Relaxed structures: Ba2Ca2As2O

In Ba2Ca2As2O, every Ca atom was replaced by Mg or Pb. Each began in the structure of Ba2Ca2As2O, and the atoms and the lattice relaxed within its symmetry.

Ba2Ca2As2O (I4/mmm), relaxed in SOGGA (VASP):
{"group": "I4/mmm", "cell": {"a": 4.656, "c": 16.75}, "sites": [["As", "4e", 0, 0, 0.3747], ["Ba", "4e", 0, 0, 0.1689], ["Ca", "4c", 0, 0.5, 0], ["O", "2a", 0, 0, 0]]}

Ba2Ca2As2O (I4/mmm), relaxed in r2SCAN0 (VASP):
{"group": "I4/mmm", "cell": {"a": 4.707, "c": 16.951}, "sites": [["As", "4e", 0, 0, 0.3748], ["Ba", "4e", 0, 0, 0.1686], ["Ca", "4c", 0, 0.5, 0], ["O", "2a", 0, 0, 0]]}

Ba2Mg2As2O (I4/mmm), relaxed in SOGGA (VASP):
{"group": "I4/mmm", "cell": {"a": 4.389, "c": 16.606}, "sites": [["As", "4e", 0, 0, 0.3866], ["Ba", "4e", 0, 0, 0.1625], ["Mg", "4c", 0, 0.5, 0], ["O", "2a", 0, 0, 0]]}

Ba2Mg2As2O (I4/mmm), relaxed in r2SCAN0 (VASP):
{"group": "I4/mmm", "cell": {"a": 4.409, "c": 16.827}, "sites": [["As", "4e", 0, 0, 0.3878], ["Ba", "4e", 0, 0, 0.162], ["Mg", "4c", 0, 0.5, 0], ["O", "2a", 0, 0, 0]]}

Ba2Pb2As2O (I4/mmm), unstable to distortion according to a learned potential, relaxed in SOGGA (VASP):
{"group": "I4/mmm", "cell": {"a": 4.883, "c": 16.383}, "sites": [["As", "4e", 0, 0, 0.3684], ["Ba", "4e", 0, 0, 0.1639], ["O", "2a", 0, 0, 0], ["Pb", "4c", 0, 0.5, 0]]}

Ba2Pb2As2O (I4/mmm), unstable to distortion according to a learned potential, relaxed in HSE06 (our DFT code):
{"group": "I4/mmm", "cell": {"a": 4.943, "c": 16.72}, "sites": [["As", "4e", 0, 0, 0.3681], ["Ba", "4e", 0, 0, 0.164], ["O", "2a", 0, 0, 0], ["Pb", "4c", 0, 0.5, 0]]}

Ba2Pb2As2O (I4/mmm), held on the lattice of Ba2Ca2As2O, relaxed in SOGGA (VASP):
{"group": "I4/mmm", "cell": {"a": 4.657, "c": 16.751}, "sites": [["As", "4e", 0, 0, 0.3671], ["Ba", "4e", 0, 0, 0.1653], ["O", "2a", 0, 0, 0], ["Pb", "4c", 0, 0.5, 0]]}

Ba2Pb2As2O (I4/mmm), held on the lattice of Ba2Ca2As2O, relaxed in HSE06 (our DFT code):
{"group": "I4/mmm", "cell": {"a": 4.709, "c": 17.013}, "sites": [["As", "4e", 0, 0, 0.3669], ["Ba", "4e", 0, 0, 0.1658], ["O", "2a", 0, 0, 0], ["Pb", "4c", 0, 0.5, 0]]}
